Relaxed point defects in AlTaO4 (C2/m)

Each is one defect in a periodic cell, named by the atoms that it adds and removes. Nearby atoms may have rearranged, and its site needn't be the most stable one. Unless it was free, the lattice is the bulk crystal's, which may come from another functional.

Al in place of one O atom (Al17O63Ta16, charge -2, atomic moments summing to 0.8 μB), loosely relaxed in r2SCAN:
96
Lattice="1.9554 7.5567 -6.1536 1.9554 -7.5567 -6.1536 -10.176 0 -6.1407" pbc="T T T"
Al -4.466 0.14 -16.641
O -6.231 0.248 -16.171
O -4.319 0.03 -14.503
Al -4.008 -1.857 -14.298
Al -3.974 1.905 -14.256
O -5.906 -1.893 -14.176
O 0.115 0.006 -14.174
O -5.902 1.914 -13.974
Ta -6.45 3.842 -14.007
Ta -6.405 -3.834 -13.923
Ta -6.386 0.021 -13.934
O -3.805 -1.868 -12.486
O 2.123 0.058 -12.5
O -3.759 1.903 -12.446
O -0.567 -1.877 -12.168
O -6.577 -3.702 -12.107
O -6.53 -0.048 -12.115
O -0.508 1.886 -12.147
O -6.691 4.009 -12.041
Al -7.644 5.656 -11.918
Ta -3.969 -1.88 -10.682
Ta 2.166 -0.102 -10.69
Ta -3.972 5.669 -10.658
Ta -3.923 -5.652 -10.642
Ta -3.94 1.88 -10.644
O -4.426 -3.77 -10.488
O -4.435 0.003 -10.465
O 1.621 1.869 -10.503
O -4.476 3.774 -10.474
O 1.419 -1.873 -10.434
Al -6.412 -3.758 -10.319
Al -0.398 -1.88 -10.341
Al -6.428 -0.006 -10.293
Al -0.306 1.857 -10.339
Al -6.396 3.68 -10.254
O -6.015 -5.623 -10.115
O 0.003 -3.763 -10.103
O -6.01 -1.884 -10.099
O -2.185 -1.874 -10.052
O -8.221 0.022 -10.063
O 0.003 0.009 -10.095
O -6.021 1.858 -10.09
O -2.149 1.887 -10.058
O 0.007 3.778 -10.126
O -6.109 5.661 -10.123
O -2.173 5.681 -10.077
O -2.135 -5.652 -10.048
O -8.243 -3.782 -10.035
O -8.184 3.53 -9.94
O -4.093 -5.668 -8.402
O -0.228 -5.644 -8.351
O -6.259 -3.784 -8.364
O 1.974 -3.723 -8.418
O -4.088 -1.885 -8.395
O 1.986 -0.03 -8.422
O -4.096 1.878 -8.397
O -0.233 1.893 -8.362
O 1.918 3.732 -8.445
O -4.129 5.684 -8.436
O -0.245 5.674 -8.363
O -0.254 -1.878 -8.33
O -6.263 -0.002 -8.311
O -6.262 3.751 -8.321
Al 0.165 -3.755 -8.151
Al 0.117 3.769 -8.157
Al -5.892 -1.872 -8.122
Al 0.169 0.001 -8.128
Al -5.945 1.828 -8.065
O -1.824 -3.766 -7.975
O -7.736 -1.895 -8.016
O -1.816 0.01 -7.975
O -1.847 3.792 -8.022
Ta -2.293 -5.655 -7.795
Ta -2.299 -1.876 -7.781
Ta -2.302 1.893 -7.792
Ta -2.327 5.681 -7.814
O -7.864 1.855 -7.737
Ta -8.467 -0.131 -7.567
O 0.204 3.739 -6.355
O 0.285 -3.768 -6.335
O -5.741 -1.905 -6.302
O 0.296 0.019 -6.314
O -5.658 1.895 -6.279
O -2.461 -1.868 -5.978
O -2.457 1.906 -5.991
Ta 0.133 -3.797 -4.526
Ta 0.184 0.056 -4.489
Ta 0.246 3.922 -4.54
O -6.435 0.008 -4.366
O -0.349 -1.873 -4.31
O -0.315 1.936 -4.339
Al -2.275 -1.863 -4.175
Al -2.239 1.94 -4.184
O -1.935 0.03 -3.941
O -0.007 0.076 -2.229
Al -1.818 0.03 -1.996

Al in place of one Ta atom (Al17O64Ta15, charge -1, atomic moments summing to 0.8 μB), loosely relaxed in r2SCAN:
96
Lattice="1.9554 7.5567 -6.1536 1.9554 -7.5567 -6.1536 -10.176 0 -6.1407" pbc="T T T"
Al -4.448 -0.001 -16.459
O -6.242 -0.001 -16.175
O -4.317 -0.001 -14.522
Al -4.011 -1.831 -14.262
Al -4.011 1.829 -14.262
O -5.958 -1.832 -14.081
Al -6.373 -0.001 -14.139
O 0.147 -0.001 -14.113
O -5.958 1.831 -14.08
Ta -6.413 -3.704 -13.937
Ta -6.413 3.703 -13.937
O -3.798 -1.894 -12.455
O -3.798 1.893 -12.455
O 2.262 -0.001 -12.421
O -6.448 -0.001 -12.264
O -6.558 -3.791 -12.13
O -0.516 -1.893 -12.133
O -0.516 1.89 -12.133
O -6.557 3.79 -12.129
Ta -3.965 -5.668 -10.653
Ta -3.951 -1.894 -10.655
Ta -3.951 1.892 -10.655
Ta -3.965 5.665 -10.653
Ta 2.132 -0.001 -10.577
O -4.455 -3.776 -10.459
O 1.591 -1.9 -10.492
O -4.445 -0.001 -10.463
O 1.591 1.898 -10.492
O -4.455 3.775 -10.459
Al -6.398 -0.001 -10.378
Al -6.413 -3.797 -10.324
Al -0.34 -1.88 -10.32
Al -0.34 1.879 -10.32
Al -6.413 3.795 -10.324
O -6.036 -5.67 -10.108
O -8.235 -3.796 -10.055
O 0.016 -3.785 -10.095
O -6.047 -1.883 -10.14
O -8.215 -0.001 -10.097
O 0.02 -0.001 -10.088
O -6.047 1.882 -10.139
O -8.235 3.794 -10.055
O 0.016 3.783 -10.095
O -6.036 5.668 -10.108
O -2.169 -5.671 -10.049
O -2.162 -1.887 -10.045
O -2.162 1.886 -10.045
O -2.169 5.67 -10.049
O -4.112 -5.677 -8.388
O -6.299 -3.795 -8.362
O 1.963 -3.775 -8.4
O -4.109 -1.89 -8.39
O -6.288 -0.001 -8.354
O 2.029 -0.001 -8.444
O -4.109 1.888 -8.39
O -6.299 3.794 -8.361
O 1.963 3.773 -8.4
O -4.112 5.675 -8.388
O -0.228 -5.669 -8.338
O -0.225 -1.893 -8.345
O -0.225 1.891 -8.345
O -0.228 5.667 -8.338
Al 0.144 -3.776 -8.121
Al -5.941 -1.894 -8.122
Al 0.257 -0.001 -8.124
Al -5.941 1.893 -8.122
Al 0.144 3.775 -8.121
O -1.816 -3.778 -7.971
O -7.873 -1.904 -7.985
O -1.808 -0.001 -7.973
O -7.873 1.903 -7.985
O -1.816 3.776 -7.971
Ta -2.32 -5.668 -7.784
Ta -2.305 -1.878 -7.786
Ta -8.352 -0.001 -7.783
Ta -2.305 1.877 -7.786
Ta -2.32 5.667 -7.784
O 0.29 -3.766 -6.312
O -5.774 -1.899 -6.308
O 0.291 -0.001 -6.31
O -5.774 1.898 -6.308
O 0.29 3.765 -6.312
O -2.451 -1.882 -5.977
O -8.487 -0.001 -5.979
O -2.451 1.88 -5.977
Ta 0.145 -3.785 -4.504
Ta 0.148 -0.001 -4.507
Ta 0.146 3.783 -4.504
O -0.351 -1.888 -4.314
O -6.394 -0.001 -4.322
O -0.351 1.886 -4.314
Al -2.301 -1.882 -4.16
Al -2.3 1.881 -4.16
O -1.933 -0.001 -3.93
O 0.025 -0.001 -2.246
Al -1.798 -0.001 -1.922

Ta in place of one O atom (Al16O63Ta17, charge +1), loosely relaxed in r2SCAN:
96
Lattice="1.9554 7.5567 -6.1536 1.9554 -7.5567 -6.1536 -10.176 0 -6.1407" pbc="T T T"
Al -4.532 0.001 -16.513
O -6.288 0 -16.161
Ta -2.019 0.001 -14.758
O -4.096 0.001 -14.504
Al -4.001 -2.053 -14.266
Al -4 2.053 -14.266
O -5.886 -1.869 -14.139
O -0.023 0 -14.128
O -5.885 1.87 -14.138
Ta -6.441 -3.786 -13.951
Ta -6.441 3.787 -13.95
Ta -6.453 0 -13.937
O -3.814 -1.874 -12.475
O 2.193 0 -12.488
O -3.812 1.874 -12.475
O -6.593 -3.761 -12.15
O -0.48 -1.909 -12.129
O -6.59 0 -12.144
O -0.48 1.908 -12.128
O -6.592 3.761 -12.15
Ta -3.971 -1.875 -10.659
Ta 2.084 -0.001 -10.679
Ta -3.97 1.875 -10.659
Ta -3.916 -5.595 -10.637
Ta -3.917 5.594 -10.638
O -4.519 -3.734 -10.485
O 1.623 -1.885 -10.477
O -4.488 0 -10.488
O 1.623 1.885 -10.477
O -4.517 3.734 -10.485
Al -6.43 -3.732 -10.351
Al -6.429 3.732 -10.351
Al -0.352 -1.888 -10.324
Al -6.434 0 -10.332
Al -0.352 1.888 -10.324
O -6.03 -5.708 -10.099
O -2.128 -5.573 -10.065
O -8.236 -3.793 -10.051
O 0.036 -3.772 -10.104
O -6.07 -1.868 -10.106
O -2.178 -1.865 -10.065
O -8.249 0.001 -10.053
O 0.045 0 -10.124
O -6.069 1.868 -10.106
O -2.178 1.864 -10.065
O -8.236 3.793 -10.051
O 0.036 3.771 -10.104
O -2.129 5.573 -10.065
O -6.029 5.709 -10.099
O -4.145 -5.406 -8.369
O 1.957 -3.758 -8.412
O -4.123 -1.87 -8.39
O -0.209 -1.861 -8.37
O -6.323 0 -8.371
O 1.961 0 -8.373
O -4.123 1.87 -8.389
O -0.209 1.86 -8.369
O 1.957 3.757 -8.412
O -4.146 5.409 -8.367
O -0.21 -5.674 -8.338
O -6.324 -3.721 -8.345
O -6.324 3.722 -8.346
O -0.21 5.673 -8.338
Al 0.15 -3.73 -8.133
Al -5.937 -1.848 -8.104
Al 0.132 0 -8.127
Al -5.937 1.848 -8.103
Al 0.15 3.729 -8.133
O -1.769 -3.701 -8.008
O -7.916 -1.891 -7.979
O -1.8 0 -8.006
O -7.916 1.891 -7.978
O -1.768 3.7 -8.008
Ta -2.224 -5.591 -7.773
Ta -2.325 -1.864 -7.792
Ta -8.369 0 -7.789
Ta -2.325 1.864 -7.793
Ta -2.224 5.591 -7.774
O 0.299 -3.772 -6.326
O -5.836 -1.717 -6.293
O 0.286 0 -6.318
O -5.836 1.717 -6.292
O 0.3 3.772 -6.326
O -2.441 -1.864 -5.985
O -8.471 0 -5.972
O -2.441 1.863 -5.985
Ta 0.148 -3.782 -4.524
Ta 0.146 -0.001 -4.519
Ta 0.148 3.781 -4.525
O -0.347 -1.89 -4.316
O -0.347 1.889 -4.316
Al -2.277 -1.904 -4.183
Al -2.277 1.903 -4.183
O -1.946 0 -3.918
O 0.021 0 -2.236
Al -1.764 0 -1.987

Ta in place of one O atom (Al16O63Ta17, charge +3), loosely relaxed in r2SCAN:
96
Lattice="1.9554 7.5567 -6.1536 1.9554 -7.5567 -6.1536 -10.176 0 -6.1407" pbc="T T T"
Al -4.458 0 -16.505
O -6.24 -0.001 -16.16
Al -4.048 -2.097 -14.374
Al -4.047 2.095 -14.371
O -5.861 -1.888 -14.104
O -0.455 -0.001 -14.124
O -5.861 1.887 -14.105
Ta -6.469 -3.813 -13.98
Ta -6.47 3.812 -13.98
Ta -6.446 -0.001 -13.942
Ta -2.633 -0.002 -13.772
O -3.599 -1.426 -12.537
O 2.147 -0.001 -12.478
O -3.601 1.428 -12.539
O -6.617 -3.769 -12.181
O -6.617 3.768 -12.181
O -0.46 -1.964 -12.101
O -6.562 -0.001 -12.147
O -0.46 1.962 -12.101
Ta -3.971 -5.646 -10.701
O -4.43 -3.731 -10.682
Ta -3.938 -1.844 -10.661
Ta 2.102 -0.001 -10.663
Ta -3.938 1.842 -10.661
O -4.431 3.729 -10.683
Ta -3.971 5.643 -10.7
Al -6.463 -3.712 -10.405
O 1.624 -1.892 -10.444
O -4.492 -0.001 -10.432
O 1.624 1.89 -10.444
Al -6.463 3.709 -10.405
Al -0.328 -1.898 -10.297
Al -6.45 -0.001 -10.347
Al -0.328 1.897 -10.297
O -6.054 -5.63 -10.128
O 0.002 -3.797 -10.073
O -6.044 -1.889 -10.148
O -2.17 -1.859 -10.087
O -8.253 -0.001 -10.056
O 0.051 -0.001 -10.111
O -6.044 1.887 -10.148
O -2.17 1.856 -10.087
O 0.002 3.796 -10.073
O -6.054 5.628 -10.128
O -2.216 -5.642 -10.047
O -8.257 -3.768 -10.048
O -8.257 3.766 -10.048
O -2.217 5.641 -10.047
O -4.109 -1.892 -8.485
O -4.109 1.891 -8.485
O -4.176 -5.51 -8.401
O 1.925 -3.807 -8.404
O -6.296 -3.704 -8.35
O -0.24 -1.875 -8.351
O -6.301 -0.001 -8.397
O 1.965 0 -8.378
O -0.24 1.874 -8.351
O -6.296 3.702 -8.351
O 1.925 3.806 -8.404
O -4.177 5.506 -8.401
O -0.321 -5.751 -8.313
O -0.322 5.749 -8.313
Al -5.923 -1.847 -8.153
Al -5.923 1.845 -8.153
Al 0.113 -3.76 -8.126
Al 0.129 -0.001 -8.12
Al 0.113 3.759 -8.125
O -1.817 -3.729 -8.009
O -7.883 -1.885 -7.984
O -1.817 -0.001 -7.998
O -7.882 1.883 -7.983
O -1.816 3.728 -8.008
Ta -2.325 -1.869 -7.785
Ta -8.355 -0.001 -7.791
Ta -2.325 1.868 -7.784
Ta -2.315 -5.601 -7.749
Ta -2.317 5.6 -7.749
O 0.259 -3.783 -6.325
O -5.765 -1.746 -6.33
O 0.28 -0.001 -6.321
O -5.764 1.744 -6.33
O 0.259 3.783 -6.325
O -2.515 -1.875 -5.989
O -8.405 -0.002 -5.973
O -2.515 1.873 -5.989
Ta 0.116 -3.766 -4.526
Ta 0.132 -0.001 -4.526
Ta 0.116 3.764 -4.526
O -0.394 -1.88 -4.322
O -0.394 1.878 -4.322
Al -2.342 -1.877 -4.18
Al -2.342 1.876 -4.18
O -6.391 -0.001 -3.967
O -1.969 -0.001 -3.917
O 0.032 -0.001 -2.223
Al -1.725 -0.001 -1.974

Ta in place of one O atom (Al16O63Ta17, charge +5), loosely relaxed in r2SCAN:
96
Lattice="1.9554 7.5567 -6.1536 1.9554 -7.5567 -6.1536 -10.176 0 -6.1407" pbc="T T T"
Al -4.485 -0.001 -16.655
O -6.247 -0.001 -16.145
Al -3.952 -2.049 -14.316
Al -3.951 2.048 -14.316
O -0.424 -0.001 -14.168
O -5.772 -1.813 -14.064
O -5.772 1.811 -14.065
Ta -6.424 -3.769 -13.973
Ta -6.425 3.768 -13.974
Ta -6.515 -0.001 -13.924
Ta -2.266 -0.001 -13.026
O -3.579 -1.426 -12.472
O 2.18 0 -12.506
O -3.578 1.424 -12.472
O -6.587 -3.767 -12.176
O -0.792 -1.596 -12.221
O -0.792 1.594 -12.222
O -6.587 3.765 -12.176
O -6.621 -0.001 -12.134
Ta -3.962 -5.682 -10.708
Ta 2.098 -0.001 -10.696
Ta -3.962 5.679 -10.708
O -4.479 -3.767 -10.606
Ta -3.997 -1.884 -10.577
O 1.523 -1.879 -10.585
Ta -3.996 1.882 -10.577
O 1.523 1.878 -10.585
O -4.479 3.765 -10.606
Al -6.457 -3.755 -10.386
Al -0.384 -1.862 -10.364
O -4.501 -0.001 -10.429
Al -0.384 1.861 -10.364
Al -6.456 3.754 -10.387
Al -6.457 -0.001 -10.343
O -6.03 -5.716 -10.061
O -0.009 -3.773 -10.103
O -6.064 -1.902 -10.12
O -8.257 -0.001 -10.082
O 0.01 -0.001 -10.115
O -6.065 1.9 -10.119
O -0.01 3.772 -10.103
O -6.03 5.713 -10.061
O -2.193 -5.613 -10
O -8.242 -3.839 -10.047
O -2.203 -1.934 -10.041
O -2.203 1.932 -10.041
O -8.241 3.838 -10.047
O -2.193 5.612 -10.001
O -4.128 -1.888 -8.472
O -4.128 1.887 -8.472
O 1.966 -3.714 -8.434
O -0.264 -1.863 -8.363
O -6.311 -0.001 -8.386
O 1.924 -0.001 -8.419
O -0.264 1.861 -8.363
O 1.965 3.713 -8.434
O -4.113 -5.696 -8.338
O -0.283 -5.746 -8.331
O -6.269 -3.753 -8.342
O -6.269 3.751 -8.341
O -4.113 5.693 -8.339
O -0.283 5.744 -8.331
Al 0.179 -3.668 -8.131
Al -5.951 -1.869 -8.139
Al 0.109 -0.001 -8.148
Al -5.951 1.867 -8.139
Al 0.179 3.667 -8.13
O -7.888 -1.914 -7.994
O -1.851 -0.001 -8.025
O -7.888 1.913 -7.993
Ta -2.222 -5.573 -7.855
O -1.808 -3.734 -7.882
Ta -8.363 0 -7.866
O -1.808 3.733 -7.883
Ta -2.222 5.572 -7.856
Ta -2.335 -1.848 -7.775
Ta -2.335 1.847 -7.774
O 0.248 0 -6.351
O 0.3 -3.777 -6.337
O -5.736 -1.848 -6.337
O -5.736 1.846 -6.337
O 0.3 3.776 -6.337
O -8.563 -0.002 -6.07
O -2.542 -1.842 -5.989
O -2.542 1.841 -5.989
Ta 0.127 -0.001 -4.555
Ta 0.137 -3.783 -4.536
Ta 0.137 3.781 -4.536
O -0.385 -1.9 -4.345
O -6.43 -0.001 -4.348
O -0.385 1.898 -4.344
Al -2.312 -1.886 -4.204
Al -2.312 1.885 -4.204
O -1.965 -0.001 -3.934
O 0.032 -0.001 -2.306
Al -1.693 -0.001 -1.996

Ta in place of one O atom (Al16O63Ta17, charge +7), loosely relaxed in r2SCAN:
96
Lattice="1.9554 7.5567 -6.1536 1.9554 -7.5567 -6.1536 -10.176 0 -6.1407" pbc="T T T"
Al -4.525 -0.001 -16.712
O -6.248 -0.001 -16.113
O -2.156 -1.397 -14.442
O -2.156 1.396 -14.442
Al -3.905 -2.091 -14.262
Al -3.904 2.089 -14.262
O 0.074 -0.001 -14.152
Ta -6.408 -3.756 -13.978
O -5.708 -1.758 -14.043
O -5.707 1.756 -14.043
Ta -6.408 3.755 -13.978
Ta -6.575 -0.001 -13.905
Ta -2.074 -0.002 -12.894
O -3.56 -1.371 -12.49
O 2.239 0 -12.49
O -3.56 1.369 -12.489
O -6.557 -3.766 -12.178
O -0.813 -1.444 -12.239
O -0.812 1.442 -12.238
O -6.557 3.764 -12.179
O -6.692 -0.001 -12.121
Ta -3.972 -5.695 -10.755
Ta -3.973 5.693 -10.755
Ta 2.103 -0.001 -10.691
O -4.485 -3.788 -10.568
Ta -4.028 -1.883 -10.578
O 1.503 -1.874 -10.596
Ta -4.027 1.881 -10.578
O 1.503 1.872 -10.595
O -4.486 3.787 -10.568
O -4.528 -0.001 -10.459
Al -6.459 -3.752 -10.39
Al -6.459 3.75 -10.39
Al -0.383 -1.864 -10.328
Al -6.49 -0.001 -10.344
Al -0.383 1.862 -10.327
O -0.019 -3.758 -10.119
O -6.081 -1.906 -10.127
O -2.222 -1.906 -10.093
O -8.286 -0.001 -10.074
O -0.013 -0.001 -10.094
O -6.081 1.904 -10.126
O -2.221 1.907 -10.092
O -0.019 3.757 -10.119
O -5.989 -5.759 -9.999
O -2.216 -5.601 -9.961
O -8.229 -3.873 -10.045
O -8.229 3.871 -10.044
O -2.216 5.598 -9.961
O -5.99 5.757 -9.999
O -4.142 -1.857 -8.498
O -4.142 1.856 -8.498
O 1.988 -3.668 -8.436
O -0.313 -1.893 -8.355
O -6.332 -0.001 -8.392
O 1.879 -0.001 -8.415
O -0.313 1.891 -8.354
O 1.988 3.665 -8.437
O -0.226 -5.638 -8.329
O -6.229 -3.75 -8.333
O -6.229 3.749 -8.332
O -0.226 5.637 -8.328
Al -5.968 -1.85 -8.156
Al -5.968 1.849 -8.155
Al 0.214 -3.673 -8.13
Al 0.074 -0.001 -8.137
Al 0.214 3.671 -8.13
O -7.9 -1.923 -8
O -1.868 -0.001 -8.038
O -7.9 1.922 -7.999
Ta -2.14 -5.6 -7.918
Ta -8.412 0 -7.895
Ta -2.139 5.598 -7.919
O -1.945 -3.76 -7.841
Ta -2.365 -1.839 -7.767
Ta -2.365 1.838 -7.767
O -1.942 3.758 -7.839
O -5.71 -1.897 -6.363
O -5.71 1.896 -6.362
O 0.275 -3.777 -6.344
O 0.205 -0.001 -6.349
O 0.278 3.776 -6.343
O -8.641 -0.002 -6.102
O -2.599 -1.819 -5.988
O -2.6 1.818 -5.988
Ta 0.1 -0.001 -4.551
Ta 0.144 -3.794 -4.542
O -6.456 -0.001 -4.516
Ta 0.144 3.791 -4.542
O -0.396 -1.913 -4.354
O -0.397 1.911 -4.354
Al -2.296 -1.905 -4.227
Al -2.297 1.903 -4.227
O -1.992 -0.001 -3.915
O -0.017 -0.001 -2.319
Al -1.76 0 -1.983

Ta in place of one O atom (Al16O63Ta17, charge -1), loosely relaxed in r2SCAN:
96
Lattice="1.9554 7.5567 -6.1536 1.9554 -7.5567 -6.1536 -10.176 0 -6.1407" pbc="T T T"
Al -4.459 0.001 -16.468
O -6.271 0.001 -16.186
Ta -2.065 0.001 -14.715
O -4.254 -0.001 -14.474
Al -4.031 -2.057 -14.257
Al -4.03 2.058 -14.257
O 0.006 -0.001 -14.173
O -5.926 -1.898 -14.129
O -5.925 1.899 -14.128
Ta -6.442 -3.803 -13.936
Ta -6.414 0 -13.947
Ta -6.441 3.804 -13.936
O -3.849 -1.875 -12.47
O 2.213 0 -12.507
O -3.844 1.875 -12.47
O -0.462 -1.904 -12.182
O -6.586 0 -12.151
O -0.462 1.902 -12.182
O -6.608 -3.768 -12.139
O -6.607 3.768 -12.139
Ta -3.978 -1.91 -10.654
Ta 2.115 -0.001 -10.695
Ta -3.977 1.911 -10.654
Ta -3.95 -5.771 -10.582
Ta -3.952 5.772 -10.583
O -4.493 -3.753 -10.48
O 1.651 -1.887 -10.503
O -4.488 0.001 -10.475
O 1.651 1.886 -10.503
O -4.492 3.754 -10.479
Al -0.347 -1.886 -10.375
Al -0.347 1.885 -10.375
Al -6.395 -3.748 -10.338
Al -6.416 0 -10.33
Al -6.395 3.748 -10.337
O 0.059 -0.001 -10.153
O -6.099 -5.638 -10.061
O -2.117 -5.363 -10.054
O 0.064 -3.753 -10.123
O -6.067 -1.876 -10.094
O -2.167 -1.869 -10.07
O -8.254 0 -10.067
O -6.066 1.877 -10.094
O -2.167 1.869 -10.07
O 0.064 3.752 -10.123
O -2.118 5.364 -10.052
O -6.099 5.638 -10.062
O -8.225 -3.757 -10.036
O -8.225 3.757 -10.037
O -0.194 -5.66 -8.353
O -4.179 -5.406 -8.367
O 1.959 -3.771 -8.418
O -4.116 -1.867 -8.376
O -0.186 -1.856 -8.39
O -6.333 0.001 -8.379
O 1.982 0 -8.402
O -4.116 1.867 -8.375
O -0.186 1.855 -8.391
O 1.96 3.77 -8.418
O -4.18 5.409 -8.365
O -0.193 5.659 -8.353
O -6.328 -3.699 -8.291
O -6.328 3.7 -8.291
Al 0.158 0 -8.151
Al 0.155 -3.724 -8.138
Al -5.929 -1.83 -8.061
Al -5.929 1.831 -8.061
Al 0.156 3.724 -8.138
O -1.743 -3.685 -7.963
O -7.922 -1.876 -7.961
O -1.772 0 -8.024
O -7.922 1.877 -7.961
O -1.742 3.684 -7.962
Ta -2.237 -5.602 -7.856
Ta -2.237 5.601 -7.857
Ta -2.313 -1.86 -7.804
Ta -8.385 0.001 -7.767
Ta -2.313 1.859 -7.805
O 0.339 -3.752 -6.327
O -5.833 -1.621 -6.267
O 0.296 0 -6.33
O -5.834 1.622 -6.267
O 0.34 3.752 -6.327
O -2.434 -1.837 -5.996
O -8.526 0 -5.958
O -2.433 1.835 -5.996
Ta 0.166 -3.777 -4.525
Ta 0.136 -0.001 -4.527
Ta 0.167 3.775 -4.525
O -0.354 -1.889 -4.33
O -0.354 1.888 -4.33
Al -2.316 -1.932 -4.195
Al -2.315 1.931 -4.195
O -1.961 0 -3.929
O 0.01 -0.001 -2.251
Al -1.789 -0.001 -2.009

Ta in place of one O atom (Al16O63Ta17, charge -3), loosely relaxed in r2SCAN:
96
Lattice="1.9554 7.5567 -6.1536 1.9554 -7.5567 -6.1536 -10.176 0 -6.1407" pbc="T T T"
Al -4.405 -0.013 -16.541
O -6.122 -0.021 -16.039
Al -4.061 -2.159 -14.41
Al -4.072 2.115 -14.403
O -5.964 -2.001 -14.161
O -5.949 1.966 -14.209
O 0.374 0.004 -14.065
Ta -6.504 -3.825 -13.994
Ta -6.484 3.792 -13.999
Ta -5.871 -0.029 -13.813
Ta -3.16 -0.073 -13.308
O -3.5 -2.167 -12.641
O -3.777 1.97 -12.563
O 2.375 0.002 -12.306
O -6.64 -3.806 -12.189
O -6.62 3.766 -12.193
O -0.41 -1.966 -12.098
O -6.59 0.091 -12.12
O -0.417 1.982 -12.089
Ta -3.917 -1.673 -10.86
Ta -3.992 -5.604 -10.699
Ta -3.896 1.739 -10.699
Ta -3.98 5.62 -10.701
O -4.457 -3.733 -10.589
O -4.442 3.73 -10.565
Al -6.399 -3.673 -10.416
O 1.62 -1.898 -10.439
Al -6.469 0.018 -10.363
Ta 2.199 -0.004 -10.425
O 1.64 1.903 -10.429
Al -6.424 3.676 -10.416
Al -0.362 -1.86 -10.309
Al -0.322 1.88 -10.297
O -6.071 -5.619 -10.168
O -6.063 -1.842 -10.202
O -6.081 5.594 -10.179
O -0.024 -3.789 -10.106
O -8.259 -3.716 -10.095
O -2.178 -1.821 -10.055
O -4.576 0.032 -10.136
O 0.018 0.012 -10.097
O -6.071 1.87 -10.141
O -8.277 3.721 -10.092
O -0.003 3.794 -10.103
O -2.198 5.712 -10.055
O -2.22 -5.719 -10.022
O -8.28 0.003 -10.041
O -2.143 1.889 -10.041
O -4.202 5.795 -8.52
O -4.232 -5.78 -8.417
O 1.885 -3.829 -8.421
O -6.301 -3.677 -8.445
O -4.132 -1.879 -8.419
O -0.251 -1.91 -8.363
O 1.976 -0.024 -8.443
O -4.108 1.912 -8.421
O -6.323 3.659 -8.444
O 1.903 3.828 -8.417
O -0.24 -5.669 -8.336
O -6.346 -0.003 -8.333
O -0.239 1.92 -8.343
O -0.237 5.676 -8.339
Al -5.921 -1.846 -8.181
Al -5.923 1.844 -8.167
Al 0.037 -3.803 -8.146
Al 0.196 -0.007 -8.127
Al 0.055 3.821 -8.141
O -1.903 -3.793 -8.014
O -7.899 -1.88 -8.011
O -1.807 0.013 -7.966
O -7.906 1.857 -7.992
O -1.889 3.802 -7.998
Ta -2.355 -1.901 -7.828
Ta -8.397 -0.014 -7.801
Ta -2.323 1.915 -7.779
Ta -2.373 -5.793 -7.73
Ta -2.375 5.803 -7.741
O -5.795 -1.88 -6.361
O -5.775 1.869 -6.353
O 0.245 -3.769 -6.337
O 0.28 0.003 -6.32
O 0.249 3.777 -6.334
O -2.481 -1.894 -6
O -8.58 -0.015 -6.002
O -2.5 1.901 -5.969
Ta 0.109 -3.775 -4.535
Ta 0.098 0.006 -4.527
Ta 0.089 3.785 -4.533
O -6.468 0.002 -4.391
O -0.379 -1.882 -4.335
O -0.388 1.888 -4.332
Al -2.335 -1.857 -4.178
Al -2.348 1.862 -4.147
O -1.947 0.001 -3.991
O -0.011 -0.003 -2.263
Al -1.742 -0.003 -1.803

Ta in place of one O atom (Al16O63Ta17, charge +2, atomic moments summing to 0.8 μB), loosely relaxed in r2SCAN:
96
Lattice="1.9554 7.5567 -6.1536 1.9554 -7.5567 -6.1536 -10.176 0 -6.1407" pbc="T T T"
Al -4.544 0 -16.523
O -6.287 0 -16.152
Ta -1.99 0 -14.745
O -4.033 0 -14.503
Al -3.998 -2.053 -14.269
Al -3.997 2.053 -14.269
O -5.871 -1.861 -14.144
O -0.018 0 -14.084
O -5.87 1.862 -14.143
Ta -6.438 -3.785 -13.963
Ta -6.438 3.786 -13.963
Ta -6.468 0 -13.936
O -3.786 -1.884 -12.482
O 2.192 0 -12.476
O -3.785 1.885 -12.482
O -6.578 -3.766 -12.16
O -6.578 3.766 -12.16
O -0.486 -1.922 -12.102
O -6.594 0 -12.145
O -0.485 1.921 -12.102
Ta -3.948 -5.586 -10.685
Ta -3.955 -1.865 -10.668
Ta 2.076 -0.001 -10.668
Ta -3.955 1.865 -10.668
Ta -3.948 5.587 -10.685
O -4.497 -3.742 -10.508
O 1.615 -1.888 -10.464
O -4.479 0 -10.502
O 1.615 1.887 -10.464
O -4.496 3.743 -10.508
Al -6.437 -3.721 -10.366
Al -6.437 3.721 -10.366
Al -0.349 -1.89 -10.297
Al -6.435 0 -10.342
Al -0.349 1.889 -10.297
O -6.011 -5.721 -10.114
O -8.239 -3.793 -10.057
O 0.019 -3.78 -10.089
O -6.059 -1.872 -10.122
O -2.175 -1.862 -10.057
O -8.248 0 -10.051
O 0.042 0 -10.11
O -6.058 1.872 -10.122
O -2.175 1.862 -10.057
O -8.239 3.793 -10.058
O 0.019 3.779 -10.089
O -6.01 5.721 -10.114
O -2.173 -5.673 -10.036
O -2.173 5.672 -10.037
O -4.126 -5.45 -8.396
O 1.957 -3.758 -8.407
O -6.31 -3.73 -8.372
O -4.123 -1.88 -8.407
O -0.22 -1.862 -8.353
O -6.313 0 -8.385
O 1.95 0 -8.363
O -4.123 1.88 -8.407
O -0.22 1.862 -8.353
O -6.31 3.73 -8.372
O 1.957 3.757 -8.407
O -4.126 5.451 -8.395
O -0.224 -5.675 -8.322
O -0.224 5.674 -8.323
Al 0.152 -3.727 -8.127
Al -5.935 -1.852 -8.139
Al 0.124 0 -8.113
Al -5.935 1.852 -8.138
Al 0.152 3.726 -8.127
O -1.782 -3.706 -8.008
O -7.902 -1.894 -7.988
O -1.812 0 -7.991
O -7.902 1.894 -7.988
O -1.782 3.706 -8.007
Ta -2.336 -1.861 -7.782
Ta -8.359 0 -7.798
Ta -2.336 1.861 -7.782
Ta -2.21 -5.578 -7.73
Ta -2.21 5.578 -7.73
O 0.282 -3.775 -6.322
O -5.816 -1.741 -6.32
O 0.277 0 -6.31
O -5.815 1.741 -6.32
O 0.283 3.775 -6.322
O -2.476 -1.875 -5.976
O -8.433 -0.001 -5.976
O -2.476 1.874 -5.976
Ta 0.138 -3.777 -4.52
Ta 0.141 -0.001 -4.513
Ta 0.138 3.776 -4.521
O -0.362 -1.888 -4.313
O -0.362 1.887 -4.313
Al -2.299 -1.891 -4.175
Al -2.299 1.89 -4.175
O -1.95 0 -3.902
O 0.026 0 -2.225
Al -1.755 0 -1.974
